Relaxed structures from a DFT study of the reaction B2H6(g) → BH3* + BH3(g) (dissociative adsorption) at the two atoms of one dimer (bare Si and bare Si) on otherwise H-covered Si0.75Ge0.25(001)-2×1, strained to the lattice of Si (−1.0%)

They can include metastable forms and reference structures, such as a clean host or a free molecule. Learned potentials proposed many of the starting structures, and made any amorphous part.

A slab (Ge27H46Si85), relaxed in r2SCAN+rVV10 with the first 64 atoms held:
158
Lattice="15.3748 0 0 0 15.3748 0 0 0 22.5" pbc="T T F"
H 1.922 0.796 6.033
H 5.766 0.796 6.033
H 9.609 0.796 6.033
H 13.453 0.758 6
H 1.922 3.047 6.033
H 5.766 3.047 6.033
H 9.609 3.047 6.033
H 13.453 3.085 6
H 1.922 4.64 6.033
H 5.766 4.64 6.033
H 9.609 4.602 6
H 13.453 4.602 6
H 1.922 6.891 6.033
H 5.766 6.891 6.033
H 9.609 6.929 6
H 13.453 6.929 6
H 1.922 8.446 6
H 5.766 8.483 6.033
H 9.609 8.483 6.033
H 13.453 8.483 6.033
H 5.766 10.735 6.033
H 9.609 10.735 6.033
H 13.453 10.735 6.033
H 1.922 10.773 6
H 1.922 12.327 6.033
H 5.766 12.327 6.033
H 9.609 12.327 6.033
H 13.453 12.327 6.033
H 1.922 14.579 6.033
H 5.766 14.579 6.033
H 9.609 14.579 6.033
H 13.453 14.579 6.033
Si 1.922 1.922 7.009
Si 5.766 1.922 7.009
Si 9.609 1.922 7.009
Ge 13.453 1.922 7.009
Si 1.922 5.766 7.009
Si 5.766 5.766 7.009
Ge 9.609 5.766 7.009
Ge 13.453 5.766 7.009
Ge 1.922 9.609 7.009
Si 5.766 9.609 7.009
Si 9.609 9.609 7.009
Si 13.453 9.609 7.009
Si 1.922 13.453 7.009
Si 5.766 13.453 7.009
Si 9.609 13.453 7.009
Si 13.453 13.453 7.009
Si 0 1.922 8.391
Ge 3.844 1.922 8.391
Si 7.687 1.922 8.391
Si 11.531 1.922 8.391
Ge 0 5.766 8.391
Si 3.844 5.766 8.391
Si 7.687 5.766 8.391
Si 11.531 5.766 8.391
Si 0 9.609 8.391
Si 3.844 9.609 8.391
Si 7.687 9.609 8.391
Si 11.531 9.609 8.391
Ge 0 13.453 8.391
Ge 3.844 13.453 8.391
Si 7.687 13.453 8.391
Si 11.531 13.453 8.391
Si 7.633 3.847 9.739
Si 11.582 3.841 9.733
Si 7.679 11.531 9.737
Si 11.551 11.533 9.735
Si 7.657 0 9.759
Ge 11.561 -0.001 9.794
Si 15.345 0.025 9.78
Si 15.348 3.818 9.776
Si 3.863 3.869 9.772
Si 0.004 7.713 9.765
Si 3.866 7.69 9.753
Ge 7.648 7.685 9.798
Ge 11.535 7.688 9.785
Si -0.001 11.506 9.764
Si 3.861 11.506 9.766
Ge 3.871 15.371 9.841
Ge 9.612 3.843 11.047
Si 9.617 11.542 11.028
Si 1.882 0.006 11.106
Si 9.575 -0.001 11.084
Si 1.917 3.844 11.062
Si 1.933 7.691 11.062
Si 9.599 7.696 11.141
Si 1.93 11.521 11.066
Si 13.481 0.008 11.243
Si 13.448 3.805 11.195
Si 5.759 3.853 11.188
Si 5.721 7.688 11.221
Ge 13.488 7.714 11.244
Ge 5.78 11.542 11.221
Ge 13.459 11.537 11.214
Si 5.805 15.352 11.242
Si 1.907 1.937 12.4
Si 9.603 1.908 12.407
Si 1.904 5.765 12.385
Si 9.6 5.765 12.436
Si 1.925 9.605 12.396
Si 9.6 9.652 12.399
Si 1.92 13.443 12.394
Si 9.591 13.443 12.372
Ge 5.736 1.932 12.634
Si 13.418 1.922 12.631
Si 13.491 13.475 12.637
Ge 13.465 5.723 12.662
Ge 5.738 5.764 12.656
Ge 5.788 9.579 12.701
Si 13.468 9.63 12.683
Si 5.783 13.469 12.664
Ge 0.07 1.938 13.927
Si 11.41 1.921 13.892
Si 3.693 1.951 13.902
Si 11.425 5.716 13.938
Si 0.134 5.763 13.921
Si 3.685 5.763 13.904
Si 0.119 9.613 13.904
Si 3.71 9.578 13.917
Si 11.439 9.662 13.901
Si 0.117 13.439 13.899
Si 7.809 13.429 13.895
Si 3.741 13.456 13.874
Ge 11.441 13.454 13.893
Ge 7.79 1.899 13.953
Ge 7.803 5.836 13.997
Si 7.855 9.569 13.962
Si 10.487 7.699 14.706
Si 10.816 0.017 15.14
Si 3.12 3.856 15.144
Si 0.701 7.693 15.132
Si 3.103 7.673 15.142
Si 0.692 11.529 15.136
Si 8.386 11.525 15.139
Si 0.686 15.346 15.142
Ge 3.126 0.002 15.153
Si 10.841 3.813 15.172
Si 0.723 3.871 15.174
Ge 3.135 11.531 15.158
Si 10.787 11.531 15.161
Si 8.418 15.316 15.153
Ge 8.409 3.846 15.258
Si 8.298 7.745 15.4
H 11.38 0.013 16.522
H 11.46 3.803 16.529
H 3.694 3.856 16.522
H 0.147 7.691 16.518
H 3.65 7.661 16.529
H 0.136 11.527 16.521
H 11.356 11.525 16.54
H 7.854 11.56 16.533
H 0.141 15.331 16.531
H 7.88 15.291 16.545
H 0.177 3.888 16.563
H 3.697 11.553 16.586
H 3.695 15.368 16.579
H 7.889 3.811 16.702

A slab (Ge27H46Si85), relaxed in r2SCAN+rVV10 with the first 64 atoms held:
158
Lattice="15.3748 0 0 0 15.3748 0 0 0 22.5" pbc="T T F"
H 1.922 0.796 6.033
H 5.766 0.796 6.033
H 9.609 0.796 6.033
H 13.453 0.758 6
H 1.922 3.047 6.033
H 5.766 3.047 6.033
H 9.609 3.047 6.033
H 13.453 3.085 6
H 1.922 4.64 6.033
H 5.766 4.64 6.033
H 9.609 4.602 6
H 13.453 4.602 6
H 1.922 6.891 6.033
H 5.766 6.891 6.033
H 9.609 6.929 6
H 13.453 6.929 6
H 1.922 8.446 6
H 5.766 8.483 6.033
H 9.609 8.483 6.033
H 13.453 8.483 6.033
H 5.766 10.735 6.033
H 9.609 10.735 6.033
H 13.453 10.735 6.033
H 1.922 10.773 6
H 1.922 12.327 6.033
H 5.766 12.327 6.033
H 9.609 12.327 6.033
H 13.453 12.327 6.033
H 1.922 14.579 6.033
H 5.766 14.579 6.033
H 9.609 14.579 6.033
H 13.453 14.579 6.033
Si 1.922 1.922 7.009
Si 5.766 1.922 7.009
Si 9.609 1.922 7.009
Ge 13.453 1.922 7.009
Si 1.922 5.766 7.009
Si 5.766 5.766 7.009
Ge 9.609 5.766 7.009
Ge 13.453 5.766 7.009
Ge 1.922 9.609 7.009
Si 5.766 9.609 7.009
Si 9.609 9.609 7.009
Si 13.453 9.609 7.009
Si 1.922 13.453 7.009
Si 5.766 13.453 7.009
Si 9.609 13.453 7.009
Si 13.453 13.453 7.009
Si 0 1.922 8.391
Ge 3.844 1.922 8.391
Si 7.687 1.922 8.391
Si 11.531 1.922 8.391
Ge 0 5.766 8.391
Si 3.844 5.766 8.391
Si 7.687 5.766 8.391
Si 11.531 5.766 8.391
Si 0 9.609 8.391
Si 3.844 9.609 8.391
Si 7.687 9.609 8.391
Si 11.531 9.609 8.391
Ge 0 13.453 8.391
Ge 3.844 13.453 8.391
Si 7.687 13.453 8.391
Si 11.531 13.453 8.391
Si 7.629 3.844 9.735
Si 11.576 3.843 9.738
Si 7.677 11.532 9.735
Si 11.549 11.532 9.738
Si 7.66 0 9.76
Ge 11.565 -0.001 9.793
Si 15.349 0.025 9.777
Si 15.34 3.819 9.778
Si 3.855 3.868 9.77
Si 0.002 7.713 9.765
Si 3.865 7.689 9.753
Ge 7.662 7.685 9.797
Ge 11.551 7.688 9.784
Si 3.852 11.508 9.763
Si 15.366 11.504 9.767
Ge 3.876 15.371 9.844
Si 9.61 11.542 11.028
Si 1.885 0.006 11.107
Si 9.58 -0.001 11.084
Si 1.911 3.844 11.062
Ge 9.597 3.846 11.05
Si 1.932 7.691 11.062
Si 9.615 7.695 11.138
Si 1.924 11.521 11.066
Si 13.488 0.008 11.237
Si 5.754 3.842 11.177
Si 13.442 3.815 11.204
Si 5.731 7.688 11.207
Ge 13.452 11.526 11.226
Ge 5.773 11.555 11.209
Si 5.813 15.353 11.249
Ge 13.499 7.711 11.256
Si 1.909 1.937 12.4
Si 9.61 1.908 12.407
Si 1.902 5.765 12.384
Si 9.648 5.768 12.438
Si 1.921 9.604 12.397
Si 9.657 9.65 12.396
Si 1.922 13.443 12.395
Si 9.599 13.443 12.372
Ge 5.741 1.934 12.642
Si 13.424 1.92 12.622
Ge 5.721 5.76 12.631
Si 13.496 13.476 12.629
Ge 13.447 5.725 12.686
Ge 5.763 9.585 12.673
Si 13.448 9.623 12.707
Si 5.789 13.467 12.673
Ge 0.071 1.938 13.927
Si 11.423 1.923 13.885
Si 3.694 1.951 13.904
Si 0.132 5.766 13.92
Si 3.683 5.761 13.905
Si 0.115 9.61 13.904
Si 3.705 9.581 13.919
Si 11.423 9.562 13.943
Si 7.834 9.665 13.911
Si 0.118 13.439 13.898
Si 7.822 13.431 13.903
Si 3.743 13.457 13.876
Ge 11.453 13.452 13.888
Ge 7.802 1.898 13.959
Ge 7.78 5.746 13.977
Si 11.409 5.814 13.97
Si 8.802 7.727 14.732
Si 10.833 0.017 15.136
Si 10.923 3.843 15.149
Si 3.12 3.854 15.146
Si 0.707 7.692 15.134
Si 3.109 7.673 15.141
Si 0.69 11.527 15.135
Si 10.859 11.503 15.143
Si 0.687 15.346 15.141
Ge 3.127 0.002 15.155
Si 0.723 3.874 15.173
Ge 3.133 11.535 15.16
Si 8.458 11.547 15.153
Si 8.435 15.316 15.16
Ge 8.494 3.818 15.274
Si 11.011 7.7 15.36
H 11.393 0.014 16.519
H 11.503 3.791 16.523
H 3.697 3.856 16.522
H 0.155 7.692 16.521
H 3.664 7.662 16.527
H 0.139 11.53 16.521
H 7.891 11.537 16.533
H 11.388 11.546 16.538
H 0.142 15.331 16.53
H 0.178 3.885 16.562
H 3.7 11.553 16.587
H 7.899 15.292 16.553
H 3.699 15.37 16.58
H 7.927 3.844 16.7

A slab (Ge27H46Si85), relaxed in r2SCAN+rVV10 with the first 64 atoms held:
158
Lattice="15.3748 0 0 0 15.3748 0 0 0 27.5" pbc="T T F"
H 1.922 0.796 6.033
H 5.766 0.796 6.033
H 9.609 0.796 6.033
H 13.453 0.758 6
H 1.922 3.047 6.033
H 5.766 3.047 6.033
H 9.609 3.047 6.033
H 13.453 3.085 6
H 1.922 4.64 6.033
H 5.766 4.64 6.033
H 9.609 4.602 6
H 13.453 4.602 6
H 1.922 6.891 6.033
H 5.766 6.891 6.033
H 9.609 6.929 6
H 13.453 6.929 6
H 1.922 8.446 6
H 5.766 8.483 6.033
H 9.609 8.483 6.033
H 13.453 8.483 6.033
H 5.766 10.735 6.033
H 9.609 10.735 6.033
H 13.453 10.735 6.033
H 1.922 10.773 6
H 1.922 12.327 6.033
H 5.766 12.327 6.033
H 9.609 12.327 6.033
H 13.453 12.327 6.033
H 1.922 14.579 6.033
H 5.766 14.579 6.033
H 9.609 14.579 6.033
H 13.453 14.579 6.033
Si 1.922 1.922 7.009
Si 5.766 1.922 7.009
Si 9.609 1.922 7.009
Ge 13.453 1.922 7.009
Si 1.922 5.766 7.009
Si 5.766 5.766 7.009
Ge 9.609 5.766 7.009
Ge 13.453 5.766 7.009
Ge 1.922 9.609 7.009
Si 5.766 9.609 7.009
Si 9.609 9.609 7.009
Si 13.453 9.609 7.009
Si 1.922 13.453 7.009
Si 5.766 13.453 7.009
Si 9.609 13.453 7.009
Si 13.453 13.453 7.009
Si 0 1.922 8.391
Ge 3.844 1.922 8.391
Si 7.687 1.922 8.391
Si 11.531 1.922 8.391
Ge 0 5.766 8.391
Si 3.844 5.766 8.391
Si 7.687 5.766 8.391
Si 11.531 5.766 8.391
Si 0 9.609 8.391
Si 3.844 9.609 8.391
Si 7.687 9.609 8.391
Si 11.531 9.609 8.391
Ge 0 13.453 8.391
Ge 3.844 13.453 8.391
Si 7.687 13.453 8.391
Si 11.531 13.453 8.391
Si 7.629 3.844 9.734
Si 11.576 3.843 9.738
Si 7.676 11.532 9.735
Si 11.549 11.532 9.738
Si 7.66 0 9.76
Ge 11.565 -0.001 9.793
Si 15.35 0.025 9.777
Si 15.34 3.819 9.778
Si 3.855 3.868 9.77
Si 0.003 7.713 9.765
Si 3.865 7.689 9.753
Ge 7.662 7.685 9.797
Ge 11.552 7.688 9.784
Si 3.852 11.508 9.763
Si 15.366 11.504 9.767
Ge 3.876 15.371 9.844
Ge 9.597 3.844 11.05
Si 9.609 11.543 11.028
Si 1.885 0.006 11.107
Si 9.58 -0.001 11.084
Si 1.911 3.844 11.063
Si 1.933 7.691 11.063
Si 9.616 7.696 11.137
Si 1.924 11.521 11.067
Si 13.488 0.008 11.237
Si 5.754 3.842 11.177
Si 13.442 3.815 11.204
Si 5.731 7.688 11.207
Ge 13.452 11.526 11.226
Ge 5.773 11.555 11.21
Si 5.813 15.353 11.248
Ge 13.499 7.711 11.256
Si 1.91 1.937 12.4
Si 9.61 1.908 12.407
Si 1.903 5.765 12.385
Si 9.65 5.767 12.436
Si 1.921 9.604 12.397
Si 9.657 9.65 12.395
Si 1.922 13.443 12.395
Si 9.598 13.443 12.372
Ge 5.74 1.933 12.642
Si 13.425 1.919 12.622
Ge 5.721 5.76 12.632
Si 13.497 13.476 12.629
Ge 13.448 5.726 12.687
Ge 5.763 9.585 12.673
Si 13.45 9.622 12.707
Si 5.788 13.468 12.673
Ge 0.072 1.938 13.927
Si 11.423 1.923 13.885
Si 3.694 1.951 13.904
Si 0.133 5.765 13.92
Si 3.683 5.761 13.906
Si 0.116 9.609 13.905
Si 3.705 9.581 13.92
Si 11.424 9.564 13.941
Si 7.835 9.666 13.911
Si 0.118 13.439 13.899
Si 7.821 13.431 13.902
Si 3.743 13.457 13.876
Ge 11.452 13.453 13.888
Ge 7.802 1.898 13.959
Ge 7.782 5.746 13.975
Si 11.409 5.813 13.968
Si 8.805 7.728 14.73
Si 10.833 0.018 15.135
Si 10.923 3.843 15.148
Si 3.12 3.853 15.146
Si 0.706 7.692 15.135
Si 3.109 7.673 15.141
Si 0.691 11.527 15.136
Si 10.858 11.504 15.143
Si 0.688 15.346 15.142
Ge 3.127 0.002 15.156
Si 0.723 3.874 15.173
Ge 3.134 11.535 15.161
Si 8.458 11.548 15.153
Si 8.435 15.317 15.16
Ge 8.494 3.818 15.273
Si 11.014 7.7 15.358
H 11.394 0.014 16.518
H 11.504 3.793 16.522
H 3.698 3.856 16.523
H 0.156 7.691 16.522
H 3.663 7.662 16.527
H 0.14 11.529 16.522
H 7.891 11.537 16.533
H 11.39 11.543 16.537
H 0.142 15.331 16.531
H 0.179 3.885 16.562
H 3.701 11.552 16.587
H 7.898 15.291 16.553
H 3.7 15.37 16.58
H 7.927 3.845 16.699

A slab (B2Ge27H52Si85), relaxed in r2SCAN+rVV10 with the first 64 atoms held:
166
Lattice="15.3748 0 0 0 15.3748 0 0 0 27.5" pbc="T T F"
H 1.922 0.796 6.033
H 5.766 0.796 6.033
H 9.609 0.796 6.033
H 13.453 0.758 6
H 1.922 3.047 6.033
H 5.766 3.047 6.033
H 9.609 3.047 6.033
H 13.453 3.085 6
H 1.922 4.64 6.033
H 5.766 4.64 6.033
H 9.609 4.602 6
H 13.453 4.602 6
H 1.922 6.891 6.033
H 5.766 6.891 6.033
H 9.609 6.929 6
H 13.453 6.929 6
H 1.922 8.446 6
H 5.766 8.483 6.033
H 9.609 8.483 6.033
H 13.453 8.483 6.033
H 5.766 10.735 6.033
H 9.609 10.735 6.033
H 13.453 10.735 6.033
H 1.922 10.773 6
H 1.922 12.327 6.033
H 5.766 12.327 6.033
H 9.609 12.327 6.033
H 13.453 12.327 6.033
H 1.922 14.579 6.033
H 5.766 14.579 6.033
H 9.609 14.579 6.033
H 13.453 14.579 6.033
Si 1.922 1.922 7.009
Si 5.766 1.922 7.009
Si 9.609 1.922 7.009
Ge 13.453 1.922 7.009
Si 1.922 5.766 7.009
Si 5.766 5.766 7.009
Ge 9.609 5.766 7.009
Ge 13.453 5.766 7.009
Ge 1.922 9.609 7.009
Si 5.766 9.609 7.009
Si 9.609 9.609 7.009
Si 13.453 9.609 7.009
Si 1.922 13.453 7.009
Si 5.766 13.453 7.009
Si 9.609 13.453 7.009
Si 13.453 13.453 7.009
Si 0 1.922 8.391
Ge 3.844 1.922 8.391
Si 7.687 1.922 8.391
Si 11.531 1.922 8.391
Ge 0 5.766 8.391
Si 3.844 5.766 8.391
Si 7.687 5.766 8.391
Si 11.531 5.766 8.391
Si 0 9.609 8.391
Si 3.844 9.609 8.391
Si 7.687 9.609 8.391
Si 11.531 9.609 8.391
Ge 0 13.453 8.391
Ge 3.844 13.453 8.391
Si 7.687 13.453 8.391
Si 11.531 13.453 8.391
Si 7.634 3.847 9.739
Si 11.582 3.842 9.736
Si 7.679 11.532 9.737
Si 11.55 11.532 9.738
Si 7.657 0 9.76
Ge 11.561 -0.001 9.794
Si 15.345 0.025 9.78
Si 15.347 3.819 9.777
Si 3.863 3.869 9.772
Si 0.006 7.713 9.764
Si 3.865 7.69 9.753
Ge 7.644 7.685 9.793
Ge 11.538 7.688 9.781
Si 3.861 11.506 9.766
Si 15.373 11.505 9.765
Ge 3.871 15.371 9.842
Si 9.614 11.541 11.032
Si 1.882 0.006 11.107
Si 1.916 3.844 11.063
Ge 9.611 3.842 11.053
Si 1.933 7.691 11.064
Si 9.599 7.697 11.125
Si 1.929 11.521 11.067
Si 9.575 15.373 11.085
Si 13.481 0.008 11.244
Si 13.447 3.808 11.199
Si 5.76 3.852 11.186
Si 5.72 7.688 11.217
Ge 13.491 7.715 11.24
Ge 5.781 11.542 11.22
Ge 13.458 11.534 11.219
Si 5.806 15.352 11.244
Si 1.908 1.937 12.401
Si 9.601 1.905 12.41
Si 1.906 5.765 12.386
Si 9.588 5.774 12.427
Si 1.925 9.605 12.399
Si 9.587 9.644 12.389
Si 1.921 13.442 12.395
Si 9.591 13.443 12.376
Ge 5.737 1.932 12.634
Si 13.418 1.921 12.631
Ge 5.747 5.763 12.65
Si 13.491 13.474 12.638
Ge 13.464 5.731 12.666
Ge 5.795 9.578 12.695
Si 13.466 9.623 12.688
Si 5.785 13.468 12.664
Ge 0.07 1.936 13.929
Si 11.411 1.921 13.892
Si 3.695 1.951 13.903
Si 11.409 5.735 13.922
Si 0.136 5.765 13.927
Si 3.695 5.759 13.897
Si 0.12 9.61 13.911
Si 3.719 9.581 13.91
Si 11.42 9.648 13.879
Si 0.117 13.438 13.9
Si 7.809 13.427 13.899
Si 3.743 13.456 13.874
Ge 11.442 13.453 13.897
Ge 7.79 1.903 13.958
Ge 7.805 5.871 13.997
Si 7.856 9.542 13.962
Si 10.488 7.708 14.793
Si 10.815 0.018 15.143
Si 3.124 3.857 15.144
Si 0.732 7.692 15.133
Si 3.128 7.672 15.13
Si 0.696 11.529 15.138
Si 8.383 11.51 15.128
Si 10.785 11.516 15.147
Si 0.689 15.345 15.144
Ge 3.128 0.001 15.154
Si 10.839 3.824 15.155
Si 0.726 3.87 15.176
Ge 8.406 3.865 15.245
Ge 3.139 11.529 15.157
Si 8.416 15.316 15.157
Si 8.244 7.749 15.474
H 11.376 0.016 16.526
H 11.467 3.819 16.511
H 3.697 3.858 16.522
H 0.215 7.688 16.532
H 3.671 7.662 16.52
H 13.202 8.519 16.501
H 0.141 11.527 16.524
H 7.857 11.543 16.525
H 11.354 11.497 16.528
H 0.142 15.331 16.532
H 0.176 3.887 16.565
H 3.702 11.551 16.586
H 7.882 15.291 16.55
H 3.698 15.369 16.579
H 7.896 3.832 16.694
H 12.885 6.51 16.728
H 11.266 7.78 16.675
B 12.452 7.719 16.95
B 12.905 6.452 18.057
H 12.531 7.709 18.255
H 12.052 5.724 18.44
H 14.041 6.354 18.387

A slab (B2Ge27H52Si85), relaxed in r2SCAN+rVV10 with the first 64 atoms held:
166
Lattice="15.3748 0 0 0 15.3748 0 0 0 27.5" pbc="T T F"
H 1.922 0.796 6.033
H 5.766 0.796 6.033
H 9.609 0.796 6.033
H 13.453 0.758 6
H 1.922 3.047 6.033
H 5.766 3.047 6.033
H 9.609 3.047 6.033
H 13.453 3.085 6
H 1.922 4.64 6.033
H 5.766 4.64 6.033
H 9.609 4.602 6
H 13.453 4.602 6
H 1.922 6.891 6.033
H 5.766 6.891 6.033
H 9.609 6.929 6
H 13.453 6.929 6
H 1.922 8.446 6
H 5.766 8.483 6.033
H 9.609 8.483 6.033
H 13.453 8.483 6.033
H 5.766 10.735 6.033
H 9.609 10.735 6.033
H 13.453 10.735 6.033
H 1.922 10.773 6
H 1.922 12.327 6.033
H 5.766 12.327 6.033
H 9.609 12.327 6.033
H 13.453 12.327 6.033
H 1.922 14.579 6.033
H 5.766 14.579 6.033
H 9.609 14.579 6.033
H 13.453 14.579 6.033
Si 1.922 1.922 7.009
Si 5.766 1.922 7.009
Si 9.609 1.922 7.009
Ge 13.453 1.922 7.009
Si 1.922 5.766 7.009
Si 5.766 5.766 7.009
Ge 9.609 5.766 7.009
Ge 13.453 5.766 7.009
Ge 1.922 9.609 7.009
Si 5.766 9.609 7.009
Si 9.609 9.609 7.009
Si 13.453 9.609 7.009
Si 1.922 13.453 7.009
Si 5.766 13.453 7.009
Si 9.609 13.453 7.009
Si 13.453 13.453 7.009
Si 0 1.922 8.391
Ge 3.844 1.922 8.391
Si 7.687 1.922 8.391
Si 11.531 1.922 8.391
Ge 0 5.766 8.391
Si 3.844 5.766 8.391
Si 7.687 5.766 8.391
Si 11.531 5.766 8.391
Si 0 9.609 8.391
Si 3.844 9.609 8.391
Si 7.687 9.609 8.391
Si 11.531 9.609 8.391
Ge 0 13.453 8.391
Ge 3.844 13.453 8.391
Si 7.687 13.453 8.391
Si 11.531 13.453 8.391
Si 7.633 3.847 9.74
Si 11.581 3.843 9.736
Si 7.679 11.531 9.738
Si 11.55 11.532 9.738
Si 7.655 0 9.758
Ge 11.561 -0.002 9.794
Si 15.345 0.025 9.779
Si 15.347 3.819 9.777
Si 3.862 3.87 9.773
Si 0.007 7.713 9.764
Si 3.866 7.69 9.753
Ge 7.646 7.685 9.794
Ge 11.539 7.688 9.781
Si 0 11.505 9.764
Si 3.863 11.506 9.766
Ge 3.871 15.371 9.841
Si 9.614 11.539 11.033
Si 1.882 0.007 11.107
Si 1.916 3.846 11.064
Ge 9.609 3.842 11.054
Si 1.933 7.691 11.063
Si 9.6 7.695 11.128
Si 1.931 11.522 11.066
Si 9.574 15.37 11.082
Si 13.482 0.008 11.242
Si 13.447 3.808 11.198
Si 5.76 3.855 11.189
Si 5.72 7.688 11.218
Ge 13.492 7.713 11.239
Ge 5.781 11.54 11.222
Ge 13.459 11.536 11.215
Si 5.805 15.352 11.243
Si 1.907 1.938 12.401
Si 9.597 1.902 12.406
Si 1.904 5.766 12.388
Si 9.588 5.772 12.432
Si 1.928 9.605 12.397
Si 9.59 9.642 12.392
Si 1.921 13.443 12.395
Si 9.59 13.442 12.375
Ge 5.735 1.931 12.633
Si 13.42 1.921 12.629
Si 13.492 13.474 12.637
Ge 13.465 5.729 12.666
Ge 5.746 5.766 12.655
Ge 5.796 9.577 12.699
Si 13.47 9.625 12.681
Si 5.784 13.467 12.664
Ge 0.069 1.938 13.929
Si 11.41 1.912 13.883
Si 3.693 1.952 13.903
Si 11.412 5.732 13.924
Si 0.134 5.767 13.928
Si 3.691 5.763 13.902
Si 0.121 9.614 13.905
Si 3.718 9.58 13.913
Si 11.428 9.648 13.875
Si 0.117 13.44 13.899
Si 7.809 13.425 13.899
Si 3.743 13.457 13.874
Ge 11.442 13.451 13.895
Ge 7.787 1.901 13.956
Ge 7.806 5.877 14.003
Si 7.859 9.54 13.966
Si 10.502 7.709 14.799
Si 10.814 0.015 15.141
Si 10.833 3.812 15.143
Si 3.122 3.858 15.144
Si 0.718 7.698 15.133
Si 3.117 7.675 15.137
Si 0.696 11.53 15.135
Si 8.385 11.509 15.127
Si 10.787 11.515 15.145
Si 0.688 15.346 15.143
Ge 3.128 0.002 15.154
Si 0.724 3.872 15.176
Ge 8.401 3.864 15.241
Ge 3.139 11.531 15.157
Si 8.415 15.315 15.156
Si 8.257 7.753 15.484
H 11.377 0.018 16.524
H 11.454 3.79 16.503
H 3.695 3.857 16.523
H 0.181 7.706 16.526
H 3.659 7.664 16.527
H 11.45 7.951 16.528
H 0.139 11.527 16.521
H 7.861 11.544 16.525
H 11.356 11.499 16.527
H 0.141 15.331 16.532
H 7.882 15.291 16.55
H 0.176 3.886 16.565
H 13.184 6.808 16.598
H 3.7 11.553 16.586
H 3.697 15.37 16.579
H 7.9 3.826 16.694
B 12.131 7.087 17.063
H 11.41 6.025 17.268
H 12.258 7.472 18.309
B 11.498 6.411 18.536
H 10.428 6.763 18.904
H 12.157 5.608 19.11
